Relaxed structures from a DFT study of these cases:
- a Si dangling bond (backed by two Si and one O) with added H near the interface of HfO2/nitrided SiO2 on Si(001)
- a Si dangling bond (backed by two Si and one O) near the interface of HfO2/nitrided SiO2 on Si(001)

They can include metastable forms and reference structures, such as a clean host or a free molecule. Learned potentials proposed many of the starting structures, and made any amorphous part.

A periodic cell (H5Hf33N8O122Si124, charge -1), relaxed in r2SCAN:
292
Lattice="10.8885 0 0 0 10.8885 0 0.129 1.8907 38.3862" pbc="T T T"
O 2.25 8.22 0.046
Si 6.521 1.249 0.3
Si 1.683 2.233 0.26
Si 7.02 7.472 0.323
Si 9.155 9.762 0.332
Si 9.98 4.979 0.352
Si 4.721 10.542 0.419
Si 3.851 4.444 0.511
Si 1.226 7.155 0.829
Si 2.818 0.556 1.501
Si 5.55 3.149 1.504
Si 0.068 3.261 1.647
Si 8.244 5.951 1.619
Si 5.479 8.67 1.658
Si 8.125 0.409 1.777
Si 10.769 8.747 1.771
Si 2.737 5.859 1.999
Si 6.873 4.545 2.925
Si 1.42 10.114 2.937
Si 4.123 1.874 2.977
Si 9.562 1.865 2.975
Si 4.144 7.342 3.107
Si 9.458 7.325 3.112
Si 1.332 4.497 3.228
Si 6.801 9.937 3.153
Si 0.063 0.536 4.353
Si 5.422 0.486 4.399
Si 8.2 3.217 4.353
Si 5.533 5.921 4.367
Si 2.72 8.716 4.373
Si 2.781 3.147 4.456
Si 10.837 5.95 4.451
Si 8.153 8.634 4.524
Si 6.835 1.844 5.719
Si 4.184 4.527 5.717
Si 1.325 7.363 5.718
Si 9.574 10.053 5.738
Si 1.387 1.836 5.813
Si 9.52 4.558 5.799
Si 6.814 7.261 5.847
Si 4.077 10.031 5.79
H 3.905 7.11 5.876
Si 2.976 6.165 6.875
Si 8.214 0.521 7.086
Si 5.494 3.182 7.106
Si 10.882 8.68 7.112
Si 2.739 0.483 7.173
Si 0.071 3.265 7.159
Si 8.195 5.921 7.182
Si 5.455 8.674 7.158
Si 1.52 4.71 8.379
Si 4.109 1.875 8.505
Si 9.555 1.875 8.463
Si 6.806 4.562 8.495
Si 4.139 7.32 8.547
Si 9.59 7.29 8.516
Si 1.36 9.997 8.493
Si 6.859 10.053 8.472
Si 10.897 0.498 9.824
Si 8.199 3.24 9.83
Si 2.745 3.289 9.822
Si 0.126 5.934 9.847
Si 2.704 8.621 9.844
Si 8.199 8.656 9.833
Si 5.493 0.526 9.853
Si 5.46 5.912 9.878
Si 1.364 1.907 11.139
Si 4.068 10.004 11.111
Si 6.818 1.955 11.225
Si 9.603 4.581 11.167
Si 6.863 7.258 11.19
Si 9.579 9.989 11.194
Si 4.081 4.608 11.284
Si 1.46 7.26 11.314
Si 5.368 8.569 12.434
Si 2.719 11.402 12.421
Si 8.21 11.425 12.446
Si 10.924 3.24 12.577
Si 8.287 5.929 12.556
Si 0.066 8.63 12.597
Si 5.458 3.321 12.668
Si 2.828 5.942 12.802
Si 6.708 10.069 13.554
Si 3.988 1.877 13.832
Si 9.546 1.807 13.883
Si 1.437 10.044 13.856
Si 6.888 4.706 14.041
Si 9.639 7.27 14.001
Si 1.358 4.562 14.095
Si 4.299 7.307 14.185
Si 7.824 8.494 14.746
Si 5.188 11.147 14.95
Si 8.374 3.339 15.204
Si 3.016 8.982 15.221
Si 0.213 11.516 15.199
Si 2.414 2.838 15.3
Si 6.488 6.701 15.358
Si 10.592 5.595 15.487
O 9.506 4.406 15.646
O 4.142 10.099 15.643
O 1.278 1.731 15.801
H 7.977 9.138 16.061
O 5.964 0.952 16.172
O 10.369 10.705 16.426
H 3.09 3.336 16.521
O 7.827 2.726 16.623
O 2.27 8.553 16.622
O 7.271 6.714 16.918
O 10.812 5.884 17.106
Si 7.002 1.488 17.242
O 8.005 11.167 17.615
Si 9.417 10.377 17.675
O 4.47 7.816 17.835
O 9.259 8.742 17.838
O 2.313 6.255 17.86
Si 2.838 7.779 17.931
Si 7.985 7.725 18.019
Si 0.879 5.688 18.396
O 6.064 2.009 18.457
O 6.83 8.754 18.493
O 1.4 4.16 18.808
O 4.212 3.958 18.886
O 10.118 11.009 19.007
Si 5.43 8.232 19.072
Si 5.644 3.3 19.301
O 8.303 6.734 19.326
N 2.407 8.334 19.453
N 6.894 4.343 19.591
Si 2.788 4.216 19.67
O 0.271 6.406 19.738
O 2.724 11.079 19.84
O 5.723 6.892 19.956
O 4.829 9.428 19.967
Si 7.024 5.933 20.075
Si 3.227 9.582 20.227
O 8.4 1.919 20.303
Si 9.59 11.76 20.322
O 2.777 5.504 20.621
O 2.847 2.877 20.686
O 0.085 1.699 20.903
O 5.49 2.692 20.924
O 9.788 4.238 21.093
Hf 1.803 7.296 21.198
Hf 7.739 3.539 21.441
O 9.392 10.616 21.438
Hf 9.747 6.347 21.474
O 10.774 8.28 21.586
Hf 1.939 11.547 21.574
Si 4.09 2.763 21.744
N 7.585 5.704 21.681
Si 10.606 3.044 21.869
N 2.692 9.449 21.864
O 8.333 8.226 21.963
Si 9.584 9.215 22.177
O 0.636 5.909 22.316
O 3.613 1.397 22.497
O 1.076 3.34 22.624
O 9.336 2.516 22.736
O 4.084 3.98 22.809
O 2.993 6.766 22.865
O 5.488 8.175 23.045
Hf 7.128 7.147 23.249
O 7.006 3.409 23.392
Hf 2.156 4.963 23.396
O 1.361 11.317 23.498
O 9.22 6.359 23.663
Hf 3.655 8.547 23.665
O 9.702 9.592 23.756
O 1.452 8.376 24.304
Hf 8.365 2.311 24.543
Hf 3.071 1.279 24.587
O 4.941 2.119 24.628
Hf 5.352 4.134 24.552
O 6.386 5.888 24.764
O 7.105 11.577 24.755
Hf 0.566 10.001 24.942
O 1.09 5.652 24.975
O 3.595 10.282 25.033
O 2.05 3.021 25.053
O 3.61 4.931 25.139
O 7.505 8.301 25.063
O 9.82 11.841 25.075
O 9.913 3.665 25.179
Hf 9.945 5.654 25.337
Hf 8.314 10.102 25.344
O 3.75 7.658 25.505
Hf 0.331 2.298 25.966
Hf 1.95 7.237 25.996
O 1.497 11.506 26.008
O 9.951 9.492 26.295
O 7.718 2.588 26.439
Hf 5.778 1.42 26.473
Hf 6.922 6.862 26.541
O 5.334 3.602 26.616
O 8.496 5.738 26.634
O 3.657 1.621 26.702
Hf 3.219 3.794 26.841
O 1.434 9.074 26.752
O 10.874 6.703 27.04
Hf 3.065 10.401 27.193
O 5.588 8.195 27.331
O 7.7 10.895 27.271
O 10.229 1.809 27.629
O 1.398 3.25 27.592
O 2.623 5.939 27.633
O 5.097 10.638 27.554
O 5.852 5.77 27.924
O 8.102 8.215 28.005
Hf 10.091 8.494 27.993
Hf 8.291 1.818 28.269
O 6.211 1.957 28.423
Hf 6.571 9.556 28.534
Hf 4.392 7.179 28.615
O 3.086 8.794 28.628
O 1.922 11.237 28.662
O 3.879 3.819 28.84
Hf 5.933 3.92 28.807
Hf 0.898 5.736 28.857
Hf 0.726 1.979 29.201
O 7.923 3.603 29.328
O 10.313 10.029 29.262
O 0.561 7.675 29.354
O 10.702 4.086 29.519
O 5.608 8.321 29.835
Hf 1.531 9.603 29.93
O 9.528 1.705 29.981
O 4.63 6.059 30.325
O 7.359 10.496 30.266
O 2.053 5.671 30.36
O 1.988 2.881 30.604
Hf 3.42 4.379 30.801
O 5.522 3.589 30.886
Hf 9.298 3.694 30.903
O 0.848 11.611 30.936
O 8.801 5.591 31.111
O 3.028 9.817 31.144
Hf 9.728 10.92 31.213
O 0.188 9.281 31.643
Hf 5.46 7.474 31.73
Si 6.693 10.672 31.847
N 5.546 11.964 32.061
Si 6.041 2.674 32.153
O 7.726 2.774 32.303
O 0.135 4.117 32.337
Hf 1.182 2.27 32.406
N 5.71 9.389 32.378
Si 8.462 6.397 32.478
O 9.109 7.904 32.489
N 10.116 1.722 32.6
O 6.886 6.492 32.621
O 0.54 6.677 32.587
Hf 3.99 10.475 32.648
N 8.164 10.981 32.65
Si 10.706 8.133 32.71
O 3.077 3.864 32.812
O 3.983 6.949 32.893
Si 8.585 12.481 33.296
Si 10.874 5.36 33.367
O 5.571 3.461 33.493
O 2.599 12.049 33.488
O 9.275 5.59 33.647
O 2.89 9.475 33.958
Si 4.135 3.884 34.078
O 0.288 8.643 34.161
Si 3.953 6.808 34.5
O 1.046 2.536 34.831
O 0.703 5.059 34.785
Si 1.792 8.636 34.776
O 8.272 1.881 34.871
O 4.228 5.264 34.87
Si 2.493 1.756 35.019
O 2.461 7.179 35.015
O 3.682 2.809 35.204
O 5.126 7.696 35.208
Si 0.433 3.792 35.764
O 9.733 3.698 35.953
O 1.57 9.3 36.212
Si 8.675 2.52 36.333
O 2.499 11.681 36.267
O 4.221 9.706 36.589
Si 5.121 8.355 36.69
Si 2.715 10.202 36.881
O 7.386 3.098 37.147
O 1.216 3.725 37.15
O 6.566 8.754 37.282
O 9.559 12.397 37.26
H 9.618 6.349 37.433
H 4.636 12.072 37.386
O 4.438 7.269 37.649
O 8.235 10.492 38.243
O 2.908 5.273 38.26
O 0.39 7.994 38.379

A periodic cell (H5Hf33N8O122Si124, charge -1), relaxed in r2SCAN:
292
Lattice="10.8885 0 0 0 10.8885 0 0.129 1.8907 38.3862" pbc="T T T"
O 2.245 8.225 0.041
Si 6.519 1.26 0.288
Si 1.674 2.232 0.265
Si 7.021 7.473 0.326
Si 9.148 9.768 0.329
Si 9.962 4.983 0.354
Si 4.715 10.558 0.416
Si 3.842 4.446 0.508
Si 1.21 7.159 0.811
Si 2.817 0.563 1.52
Si 5.543 3.154 1.5
Si 0.059 3.268 1.646
Si 8.239 5.96 1.639
Si 5.483 8.689 1.647
Si 8.124 0.428 1.763
Si 10.765 8.748 1.767
Si 2.712 5.86 1.984
Si 6.869 4.532 2.925
Si 1.411 10.107 2.943
Si 4.123 1.891 2.99
Si 9.553 1.879 2.979
Si 9.478 7.325 3.128
Si 4.13 7.353 3.064
Si 6.803 9.961 3.139
Si 1.312 4.509 3.231
Si 5.52 5.932 4.319
Si 0.059 0.542 4.355
Si 5.423 0.496 4.397
Si 8.222 3.248 4.377
Si 2.733 8.723 4.37
Si 2.773 3.179 4.461
Si 10.83 5.933 4.492
Si 8.158 8.655 4.495
Si 6.836 1.861 5.705
Si 4.15 4.599 5.731
Si 1.391 7.324 5.732
Si 9.583 10.045 5.742
Si 1.385 1.847 5.81
Si 6.791 7.282 5.765
Si 4.078 10.043 5.796
Si 9.433 4.637 5.883
Si 8.197 0.514 7.082
Si 5.487 3.208 7.09
Si 10.894 3.246 7.118
Si 2.773 5.96 7.082
Si 0.048 8.677 7.106
Si 5.466 8.652 7.139
Si 2.733 0.495 7.166
Si 8.025 6.114 7.342
H 7.077 7.218 8.278
Si 4.118 1.879 8.488
Si 9.543 1.851 8.47
Si 6.79 4.533 8.514
Si 1.423 4.589 8.459
Si 4.117 7.286 8.489
Si 9.66 7.311 8.533
Si 1.372 10.012 8.497
Si 6.855 10.037 8.466
Si 5.5 0.528 9.836
Si 8.198 3.223 9.828
Si 2.714 8.613 9.818
Si 8.193 8.627 9.805
Si 10.886 11.371 9.83
Si 2.767 3.254 9.854
Si 0.135 5.944 9.882
Si 5.453 5.909 9.863
Si 1.351 1.886 11.147
Si 4.081 9.994 11.094
Si 6.819 1.947 11.228
Si 9.596 4.57 11.171
Si 6.862 7.248 11.179
Si 9.554 9.975 11.192
Si 4.081 4.624 11.291
Si 1.484 7.266 11.323
Si 5.381 8.567 12.43
Si 2.721 11.381 12.412
Si 8.212 11.424 12.453
Si 10.924 3.235 12.583
Si 8.277 5.923 12.555
Si 0.064 8.632 12.588
Si 5.456 3.317 12.662
Si 2.831 5.941 12.819
Si 6.713 10.067 13.56
Si 3.987 1.865 13.817
Si 9.544 1.806 13.891
Si 1.437 10.034 13.856
Si 6.885 4.697 14.041
Si 9.643 7.262 13.99
Si 1.357 4.558 14.101
Si 4.307 7.311 14.186
Si 7.831 8.486 14.74
Si 5.188 11.147 14.949
Si 8.373 3.338 15.211
Si 3.021 8.982 15.224
Si 0.214 11.511 15.197
Si 2.417 2.827 15.292
Si 6.491 6.697 15.356
Si 10.592 5.593 15.487
O 4.141 10.103 15.648
O 9.497 4.413 15.65
O 1.282 1.722 15.799
H 7.993 9.125 16.057
O 5.957 0.97 16.166
O 10.371 10.699 16.425
H 3.101 3.321 16.511
O 7.83 2.729 16.633
O 2.273 8.55 16.623
O 7.271 6.713 16.919
O 10.814 5.885 17.106
Si 7 1.488 17.241
O 8 11.161 17.604
Si 9.414 10.376 17.671
O 4.472 7.814 17.836
O 9.26 8.74 17.84
O 2.316 6.252 17.863
Si 2.84 7.776 17.932
Si 7.986 7.724 18.018
Si 0.88 5.687 18.396
O 6.065 2.005 18.461
O 6.831 8.753 18.494
O 1.399 4.158 18.809
O 4.212 3.956 18.887
O 10.113 11.012 19.002
Si 5.431 8.232 19.073
Si 5.644 3.299 19.301
O 8.303 6.733 19.327
N 2.41 8.331 19.455
N 6.893 4.343 19.591
Si 2.788 4.214 19.671
O 0.273 6.405 19.738
O 2.722 11.077 19.839
O 5.724 6.893 19.959
O 4.83 9.429 19.967
Si 7.024 5.933 20.075
Si 3.227 9.581 20.228
O 8.4 1.919 20.303
Si 9.589 11.761 20.32
O 2.776 5.499 20.625
O 2.847 2.873 20.687
O 0.085 1.699 20.901
O 5.492 2.691 20.925
O 9.788 4.238 21.092
Hf 1.804 7.296 21.198
Hf 7.739 3.539 21.44
O 9.393 10.616 21.434
Hf 9.748 6.347 21.472
O 10.775 8.279 21.584
Hf 1.94 11.55 21.572
Si 4.091 2.762 21.744
N 7.586 5.704 21.681
Si 10.606 3.043 21.866
N 2.693 9.449 21.864
O 8.333 8.227 21.962
Si 9.585 9.215 22.174
O 0.636 5.908 22.316
O 3.615 1.395 22.496
O 1.076 3.339 22.622
O 9.336 2.515 22.734
O 4.084 3.98 22.809
O 2.994 6.766 22.865
O 5.489 8.177 23.044
Hf 7.129 7.147 23.247
O 7.007 3.41 23.391
Hf 2.157 4.963 23.393
O 1.361 11.319 23.496
O 9.22 6.36 23.661
Hf 3.656 8.547 23.663
O 9.703 9.593 23.753
O 1.452 8.376 24.302
Hf 8.366 2.312 24.541
Hf 3.072 1.279 24.585
O 4.943 2.119 24.627
Hf 5.353 4.135 24.551
O 6.387 5.889 24.762
O 7.106 11.578 24.753
Hf 0.567 10.002 24.939
O 1.092 5.651 24.974
O 3.596 10.283 25.031
O 2.052 3.021 25.051
O 3.612 4.931 25.138
O 7.507 8.302 25.061
O 9.821 11.841 25.072
O 9.914 3.665 25.177
Hf 9.947 5.654 25.335
Hf 8.315 10.103 25.341
O 3.751 7.66 25.506
Hf 0.333 2.298 25.963
Hf 1.951 7.237 25.994
O 1.498 11.506 26.006
O 9.952 9.494 26.291
O 7.72 2.589 26.437
Hf 5.78 1.42 26.471
Hf 6.926 6.862 26.538
O 5.336 3.603 26.615
O 8.498 5.737 26.632
O 3.659 1.621 26.7
Hf 3.22 3.793 26.839
O 1.434 9.074 26.751
O 10.876 6.703 27.038
Hf 3.067 10.401 27.19
O 5.591 8.195 27.327
O 7.703 10.896 27.269
O 10.23 1.81 27.626
O 1.4 3.249 27.589
O 2.625 5.941 27.632
O 5.099 10.638 27.551
O 5.855 5.771 27.921
O 8.105 8.216 28.002
Hf 10.094 8.495 27.989
Hf 8.292 1.818 28.266
O 6.213 1.957 28.421
Hf 6.574 9.556 28.53
Hf 4.395 7.18 28.611
O 3.089 8.795 28.626
O 1.924 11.237 28.659
O 3.881 3.82 28.837
Hf 5.934 3.92 28.803
Hf 0.9 5.737 28.856
Hf 0.728 1.979 29.196
O 7.925 3.604 29.326
O 10.315 10.03 29.259
O 0.563 7.677 29.352
O 10.704 4.087 29.515
O 5.611 8.321 29.831
Hf 1.532 9.603 29.927
O 9.53 1.707 29.978
O 4.631 6.06 30.321
O 7.364 10.496 30.262
O 2.054 5.673 30.359
O 1.99 2.882 30.6
Hf 3.421 4.381 30.798
O 5.523 3.591 30.883
Hf 9.301 3.696 30.898
O 0.85 11.612 30.933
O 8.807 5.594 31.11
O 3.029 9.814 31.143
Hf 9.73 10.921 31.209
O 0.188 9.281 31.639
Hf 5.465 7.474 31.725
Si 6.697 10.672 31.842
Si 6.043 2.674 32.148
N 5.549 11.963 32.055
O 7.728 2.774 32.297
O 0.139 4.118 32.335
Hf 1.184 2.271 32.401
N 5.713 9.389 32.373
Si 8.466 6.397 32.477
O 9.112 7.904 32.493
N 10.118 1.724 32.596
O 6.89 6.491 32.618
O 0.543 6.678 32.589
Hf 3.994 10.475 32.643
N 8.166 10.981 32.646
Si 10.71 8.135 32.709
O 3.081 3.866 32.809
O 3.991 6.948 32.889
Si 8.586 12.483 33.29
Si 10.878 5.36 33.367
O 5.573 3.455 33.491
O 2.601 12.05 33.483
O 9.279 5.588 33.646
O 2.901 9.477 33.962
Si 4.138 3.883 34.075
O 0.297 8.649 34.158
Si 3.96 6.807 34.495
O 1.046 2.534 34.831
O 0.707 5.057 34.786
Si 1.801 8.633 34.771
O 8.271 1.884 34.865
O 4.238 5.264 34.866
Si 2.494 1.756 35.013
O 2.466 7.174 35.005
O 3.68 2.81 35.202
O 5.129 7.699 35.206
Si 0.433 3.79 35.763
O 9.733 3.7 35.95
O 1.583 9.287 36.214
Si 8.671 2.525 36.326
O 2.5 11.675 36.256
O 4.232 9.71 36.598
Si 5.123 8.352 36.691
Si 2.722 10.2 36.878
O 7.38 3.106 37.134
O 1.211 3.72 37.153
O 6.568 8.738 37.292
O 9.551 12.399 37.255
H 9.588 6.35 37.441
H 4.609 12.096 37.385
O 4.427 7.265 37.64
O 8.24 10.486 38.241
O 2.907 5.263 38.264
O 0.361 8.004 38.367

A periodic cell (H5Hf33N8O122Si124, charge -1), relaxed in r2SCAN:
292
Lattice="10.8885 0 0 0 10.8885 0 0.129 1.8907 38.3862" pbc="T T T"
O 2.261 8.227 0.048
Si 6.528 1.26 0.298
Si 1.687 2.235 0.27
Si 7.03 7.475 0.321
Si 9.162 9.768 0.331
Si 9.992 4.985 0.357
Si 4.725 10.565 0.421
Si 3.855 4.445 0.507
Si 1.232 7.159 0.822
Si 2.836 0.578 1.534
Si 5.549 3.148 1.503
Si 8.257 5.959 1.624
Si 5.492 8.691 1.642
Si 0.087 3.277 1.66
Si 8.134 0.42 1.772
Si 10.78 8.75 1.77
Si 2.733 5.856 1.992
Si 6.877 4.544 2.905
Si 1.427 10.112 2.946
Si 4.122 1.919 3.017
Si 9.577 1.871 2.974
Si 9.476 7.331 3.121
Si 4.155 7.351 3.063
Si 6.817 9.942 3.145
Si 1.37 4.483 3.255
Si 5.57 5.958 4.303
Si 5.43 0.488 4.379
Si 0.091 0.558 4.364
Si 8.2 3.217 4.351
Si 10.865 5.944 4.444
Si 2.736 8.711 4.371
Si 2.892 3.277 4.55
Si 8.169 8.647 4.526
Si 6.839 1.824 5.711
Si 1.357 7.34 5.738
Si 9.599 10.062 5.734
Si 1.442 1.875 5.785
Si 9.523 4.565 5.788
Si 6.82 7.261 5.824
Si 4.083 10.045 5.779
Si 4.331 4.777 5.934
H 5.263 5.731 6.948
Si 8.202 0.493 7.08
Si 5.516 3.141 7.12
Si 0.027 3.208 7.128
Si 2.691 5.983 7.103
Si 5.437 8.657 7.127
Si 10.899 8.678 7.107
Si 2.728 0.48 7.165
Si 8.186 5.91 7.17
Si 4.114 1.848 8.499
Si 9.526 1.846 8.474
Si 1.378 4.601 8.476
Si 6.801 4.552 8.481
Si 4.089 7.277 8.473
Si 9.583 7.286 8.498
Si 1.358 9.998 8.495
Si 6.834 10.034 8.466
Si 10.885 0.483 9.823
Si 8.19 3.236 9.831
Si 2.756 3.254 9.843
Si 5.439 5.903 9.836
Si 2.708 8.615 9.822
Si 8.183 8.64 9.822
Si 5.483 0.509 9.861
Si 0.075 5.945 9.894
Si 1.346 1.888 11.149
Si 4.057 9.988 11.113
Si 6.812 1.945 11.223
Si 9.578 4.557 11.193
Si 6.836 7.241 11.172
Si 9.562 9.975 11.189
Si 4.08 4.614 11.28
Si 1.462 7.264 11.311
Si 5.359 8.557 12.432
Si 2.707 11.384 12.423
Si 8.199 11.413 12.446
Si 10.917 3.228 12.59
Si 8.255 5.917 12.556
Si 0.051 8.62 12.592
Si 5.447 3.311 12.662
Si 2.819 5.936 12.803
Si 6.699 10.056 13.554
Si 3.977 1.867 13.826
Si 9.534 1.793 13.887
Si 1.42 10.031 13.857
Si 6.868 4.694 14.047
Si 9.623 7.256 13.993
Si 1.353 4.554 14.1
Si 4.292 7.3 14.185
Si 7.813 8.48 14.748
Si 5.178 11.14 14.947
Si 8.361 3.328 15.204
Si 3.005 8.974 15.22
Si 0.202 11.506 15.202
Si 2.407 2.826 15.3
Si 6.475 6.691 15.365
Si 10.581 5.584 15.486
O 9.495 4.396 15.64
O 4.126 10.096 15.638
O 1.269 1.721 15.8
H 7.974 9.126 16.061
O 5.953 0.945 16.17
O 10.36 10.697 16.431
H 3.086 3.319 16.522
O 7.817 2.717 16.625
O 2.261 8.547 16.622
O 7.26 6.704 16.925
O 10.801 5.872 17.105
Si 6.991 1.479 17.243
O 7.994 11.158 17.614
Si 9.406 10.37 17.679
O 4.46 7.809 17.835
O 9.25 8.734 17.84
O 2.303 6.25 17.859
Si 2.829 7.774 17.931
Si 7.976 7.718 18.021
Si 0.869 5.682 18.396
O 6.055 2.004 18.457
O 6.82 8.749 18.492
O 1.393 4.155 18.809
O 4.205 3.954 18.887
O 10.106 11.003 19.01
Si 5.42 8.227 19.072
Si 5.638 3.296 19.302
O 8.295 6.731 19.33
N 2.399 8.329 19.453
N 6.887 4.34 19.592
Si 2.781 4.212 19.671
O 0.263 6.401 19.736
O 2.715 11.075 19.839
O 5.715 6.888 19.957
O 4.82 9.424 19.965
Si 7.016 5.929 20.078
Si 3.218 9.579 20.227
O 8.393 1.915 20.305
Si 9.582 11.757 20.326
O 2.77 5.5 20.621
O 2.841 2.873 20.688
O 0.079 1.696 20.903
O 5.485 2.688 20.925
O 9.781 4.236 21.094
Hf 1.797 7.293 21.199
Hf 7.733 3.536 21.443
O 9.384 10.614 21.442
Hf 9.74 6.345 21.474
O 10.768 8.277 21.585
Hf 1.934 11.546 21.575
Si 4.085 2.76 21.745
N 7.577 5.701 21.683
Si 10.6 3.042 21.869
N 2.685 9.446 21.863
O 8.328 8.224 21.965
Si 9.58 9.212 22.179
O 0.63 5.906 22.316
O 3.609 1.394 22.497
O 1.071 3.338 22.623
O 9.331 2.514 22.736
O 4.079 3.978 22.81
O 2.988 6.764 22.864
O 5.483 8.174 23.044
Hf 7.122 7.146 23.251
O 7.003 3.408 23.394
Hf 2.151 4.961 23.396
O 1.357 11.317 23.499
O 9.215 6.356 23.663
Hf 3.65 8.545 23.665
O 9.699 9.589 23.757
O 1.448 8.375 24.305
Hf 8.362 2.311 24.545
Hf 3.068 1.278 24.588
O 4.939 2.118 24.629
Hf 5.349 4.133 24.553
O 6.382 5.888 24.765
O 7.103 11.577 24.757
Hf 0.564 10 24.943
O 1.087 5.651 24.975
O 3.591 10.281 25.032
O 2.047 3.021 25.052
O 3.607 4.93 25.14
O 7.502 8.301 25.063
O 9.817 11.84 25.075
O 9.911 3.664 25.18
Hf 9.942 5.654 25.338
Hf 8.312 10.102 25.346
O 3.747 7.657 25.504
Hf 0.329 2.297 25.967
Hf 1.948 7.236 25.997
O 1.494 11.505 26.009
O 9.949 9.493 26.296
O 7.717 2.587 26.441
Hf 5.777 1.421 26.474
Hf 6.921 6.862 26.542
O 5.333 3.602 26.616
O 8.493 5.737 26.635
O 3.656 1.621 26.702
Hf 3.218 3.794 26.843
O 1.433 9.073 26.753
O 10.872 6.703 27.041
Hf 3.063 10.4 27.194
O 5.585 8.195 27.331
O 7.699 10.896 27.272
O 10.227 1.81 27.63
O 1.399 3.247 27.592
O 2.622 5.939 27.633
O 5.096 10.639 27.553
O 5.851 5.77 27.924
O 8.1 8.216 28.005
Hf 10.09 8.495 27.994
Hf 8.29 1.817 28.273
O 6.21 1.958 28.424
Hf 6.57 9.557 28.535
Hf 4.392 7.179 28.618
O 3.086 8.795 28.629
O 1.922 11.237 28.662
O 3.88 3.821 28.84
Hf 5.933 3.921 28.808
Hf 0.897 5.739 28.86
Hf 0.726 1.98 29.201
O 7.924 3.604 29.331
O 10.313 10.031 29.263
O 0.56 7.677 29.356
O 10.703 4.088 29.519
O 5.608 8.322 29.836
Hf 1.531 9.604 29.932
O 9.53 1.707 29.982
O 4.634 6.059 30.326
O 7.361 10.499 30.264
O 2.056 5.676 30.36
O 1.989 2.883 30.604
Hf 3.421 4.381 30.802
O 5.523 3.59 30.886
Hf 9.301 3.697 30.905
O 0.851 11.612 30.936
O 8.807 5.594 31.116
O 3.029 9.817 31.145
Hf 9.731 10.922 31.214
O 0.189 9.281 31.643
Hf 5.466 7.475 31.731
Si 6.697 10.674 31.846
N 5.549 11.966 32.06
Si 6.044 2.676 32.152
O 7.729 2.776 32.302
O 0.14 4.12 32.34
Hf 1.185 2.273 32.406
N 5.714 9.391 32.376
Si 8.467 6.398 32.484
O 9.114 7.905 32.499
N 10.118 1.726 32.6
O 6.891 6.493 32.624
O 0.544 6.68 32.594
Hf 3.994 10.477 32.647
N 8.166 10.983 32.65
Si 10.711 8.136 32.715
O 3.081 3.867 32.812
O 3.989 6.95 32.892
Si 8.588 12.484 33.296
Si 10.88 5.361 33.373
O 5.574 3.461 33.493
O 2.603 12.051 33.487
O 9.281 5.589 33.652
O 2.901 9.479 33.963
Si 4.139 3.886 34.078
O 0.298 8.652 34.164
Si 3.96 6.81 34.499
O 1.051 2.537 34.835
O 0.711 5.059 34.791
Si 1.802 8.638 34.778
O 8.276 1.887 34.87
O 4.236 5.266 34.869
Si 2.498 1.758 35.018
O 2.467 7.179 35.011
O 3.685 2.812 35.204
O 5.132 7.7 35.206
Si 0.44 3.793 35.77
O 9.739 3.702 35.954
O 1.587 9.296 36.218
Si 8.679 2.526 36.332
O 2.507 11.679 36.262
O 4.237 9.711 36.595
Si 5.131 8.355 36.69
Si 2.73 10.204 36.883
O 7.391 3.106 37.144
O 1.218 3.722 37.159
O 6.578 8.748 37.283
O 9.563 12.4 37.257
H 9.626 6.348 37.442
H 4.619 12.099 37.39
O 4.443 7.269 37.644
O 8.252 10.489 38.243
O 2.917 5.268 38.259
O 0.391 8.005 38.369
